Relaxed structures: Al0.1875Ga0.8125N/In0.125Al0.625Ga0.25N on Al0.1875Ga0.8125N(0001)

Each layer is strained to the substrate's lattice, and an alloy is one quasirandom cell.

Bulk In0.125Al0.625Ga0.25N, strained in its (0001) plane (10 Al, 4 Ga, 2 In and 16 N atoms), relaxed in r2SCAN+rVV10:
32
Lattice="6.334 0 0 -3.167 5.4854 0 0 0 10.2725" pbc="T T T"
N 1.683 0.827 0.597
N 3.163 3.696 0.649
N 0.009 3.8 0.576
N 4.662 0.827 0.79
Ga 3.151 1.833 1.334
In 0.033 1.852 1.349
Al -1.569 4.571 1.258
Al 1.572 4.555 1.315
N -1.581 4.568 3.197
N 1.574 4.552 3.239
N 3.153 1.82 3.303
N -0.001 1.819 3.464
Al 3.169 3.658 3.823
Al 1.591 0.888 3.898
Al 4.733 0.892 3.893
Al -0.01 3.669 3.876
N 3.176 3.627 5.708
N 1.592 0.929 5.785
N 4.74 0.942 5.805
N -0.011 3.64 5.751
Al 0.014 1.841 6.35
Al 3.152 1.846 6.361
Ga 1.591 4.545 6.381
Ga -1.593 4.559 6.411
N 0.093 1.934 8.25
N 3.078 1.947 8.237
N 1.594 4.428 8.317
N -1.592 4.526 8.373
Ga 1.599 0.927 8.92
Al 0.012 3.671 8.943
In 4.741 0.922 8.958
Al 3.156 3.655 8.977

A superlattice of the two layers (22 Al, 23 Ga, 3 In and 48 N atoms), relaxed in r2SCAN:
96
Lattice="6.334 0 0 -3.167 5.4854 0 0 0 30.8482" pbc="T T T"
N 3.165 3.615 0.613
N 1.591 0.934 0.674
N 4.731 0.936 0.662
N -0.008 3.632 0.652
Al -0.007 1.821 1.231
Al 3.163 1.827 1.265
Ga -1.595 4.561 1.289
Ga 1.584 4.562 1.28
N -0.006 1.824 3.134
N 3.162 1.87 3.168
N -1.626 4.543 3.237
N 1.616 4.544 3.232
Ga 1.577 0.919 3.813
Ga 4.746 0.918 3.813
Ga -0.004 3.641 3.831
Al 3.161 3.644 3.835
N 3.162 3.648 5.735
N 1.577 0.912 5.771
N 4.746 0.912 5.771
N -0.005 3.648 5.786
Ga -0.005 1.82 6.422
Ga 3.162 1.825 6.412
Ga -1.594 4.566 6.409
Ga 1.584 4.566 6.41
N -0.003 1.82 8.378
N 3.164 1.821 8.368
N -1.587 4.571 8.373
N 1.581 4.571 8.373
Ga 1.581 0.913 9.029
Ga 4.746 0.914 9.029
Ga 3.164 3.65 9.005
Ga -0.003 3.651 9.012
N 1.583 0.952 11.001
N 4.748 0.952 11.001
N -0.002 3.614 10.973
N 3.165 3.612 10.954
Al -0.002 1.825 11.592
Al 3.166 1.833 11.587
Ga -1.592 4.562 11.586
Ga 1.589 4.562 11.584
N 0 1.831 13.498
N 3.167 1.882 13.487
N -1.626 4.543 13.537
N 1.626 4.542 13.536
Ga 1.601 0.908 14.127
Ga 4.733 0.908 14.127
Ga 0.001 3.673 14.151
Al 3.167 3.653 14.171
N 1.681 0.82 16.064
N 4.656 0.819 16.064
N 3.168 3.695 16.103
N 0.002 3.796 16.101
Ga 3.169 1.821 16.746
Al -1.575 4.572 16.73
Al 1.579 4.573 16.735
In 0.001 1.821 16.769
N 3.172 1.823 18.724
N -1.579 4.578 18.654
N 1.585 4.58 18.664
N 0.002 1.825 18.89
Al 1.599 0.901 19.331
Al 4.743 0.905 19.347
Al 0 3.68 19.301
Al 3.173 3.665 19.257
N 3.179 3.631 21.146
N 1.599 0.941 21.221
N -0.001 3.647 21.182
N 4.747 0.951 21.252
Al 0.022 1.851 21.794
Al 3.157 1.855 21.807
Ga -1.585 4.567 21.844
Ga 1.597 4.551 21.827
N 0.099 1.941 23.694
N 3.084 1.952 23.683
N 1.599 4.434 23.764
N -1.587 4.531 23.811
Ga 1.604 0.931 24.367
In 4.748 0.929 24.409
Al 0.017 3.678 24.391
Al 3.162 3.662 24.423
N 1.686 0.83 26.319
N 0.011 3.806 26.3
N 3.168 3.702 26.371
N 4.668 0.831 26.516
Al -1.566 4.575 26.988
Al 1.576 4.558 27.042
Ga 3.154 1.839 27.057
In 0.039 1.859 27.078
N -1.582 4.567 28.936
N 3.15 1.823 29.026
N 1.574 4.549 28.968
N 0 1.821 29.192
Al 1.592 0.893 29.632
Al 4.729 0.892 29.611
Al -0.007 3.668 29.617
Al 3.165 3.654 29.567

A superlattice of the two layers (20 Al, 26 Ga, 2 In and 48 N atoms), relaxed in r2SCAN:
96
Lattice="6.334 0 0 -3.167 5.4854 0 0 0 30.8482" pbc="T T T"
N -0.005 1.82 0.559
N 3.163 1.866 0.592
N -1.625 4.541 0.661
N 1.616 4.541 0.656
Ga 1.578 0.916 1.237
Ga 4.747 0.915 1.237
Ga -0.004 3.638 1.256
Al 3.162 3.641 1.259
N 1.578 0.91 3.196
N 4.746 0.91 3.195
N -0.004 3.647 3.211
N 3.162 3.646 3.159
Ga -0.005 1.818 3.849
Ga 3.162 1.824 3.838
Ga -1.594 4.564 3.835
Ga 1.585 4.564 3.836
N -0.003 1.82 5.806
N 3.164 1.822 5.796
N -1.589 4.57 5.8
N 1.582 4.57 5.801
Ga -0.003 3.653 6.44
Ga 3.164 3.65 6.443
Ga 1.582 0.912 6.455
Ga 4.745 0.912 6.456
N 1.584 0.949 8.425
N 4.746 0.949 8.425
N -0.002 3.618 8.402
N 3.165 3.614 8.397
Al -0.002 1.825 9.008
Al 3.165 1.827 9.02
Ga -1.588 4.566 9.027
Ga 1.584 4.566 9.026
N -0.001 1.828 10.902
N 3.167 1.87 10.923
N -1.618 4.551 10.983
N 1.617 4.551 10.982
Ga 1.584 0.922 11.572
Ga 4.749 0.922 11.572
Ga 0 3.649 11.588
Al 3.166 3.649 11.583
N 1.585 0.921 13.531
N 4.751 0.919 13.531
N 0.002 3.657 13.544
N 3.167 3.655 13.486
Ga 0 1.828 14.185
Ga 3.169 1.835 14.177
Ga -1.589 4.573 14.168
Ga 1.591 4.574 14.173
N 0.001 1.83 16.149
N 3.171 1.832 16.143
N -1.583 4.58 16.133
N 1.588 4.582 16.144
Al 1.586 0.919 16.717
Al 4.754 0.924 16.732
Al 0 3.663 16.701
Al 3.173 3.664 16.7
N 1.587 0.952 18.616
N 4.755 0.962 18.646
N -0.003 3.631 18.585
N 3.178 3.631 18.577
Al 0.02 1.851 19.224
Al 3.156 1.853 19.213
Ga -1.583 4.571 19.245
Ga 1.591 4.556 19.227
N 0.095 1.939 21.118
N 3.082 1.947 21.093
N 1.595 4.437 21.169
N -1.586 4.533 21.217
Ga 1.603 0.93 21.786
In 4.743 0.926 21.831
Al 0.015 3.679 21.805
Al 3.159 3.661 21.827
N 1.685 0.828 23.739
N 0.01 3.804 23.714
N 3.166 3.7 23.781
N 4.666 0.829 23.936
Al -1.567 4.572 24.406
Ga 3.153 1.838 24.48
In 0.037 1.858 24.496
Al 1.575 4.555 24.459
N 3.15 1.819 26.449
N 1.574 4.545 26.387
N -1.582 4.563 26.356
N -0.001 1.817 26.612
Al 4.73 0.888 27.033
Al -0.007 3.663 27.039
Al 3.165 3.65 26.99
Al 1.591 0.889 27.055
N 1.591 0.929 28.945
N 4.732 0.93 28.932
N -0.008 3.627 28.922
N 3.165 3.611 28.885
Al -0.007 1.816 29.503
Al 3.164 1.822 29.537
Ga -1.595 4.556 29.56
Ga 1.585 4.557 29.552
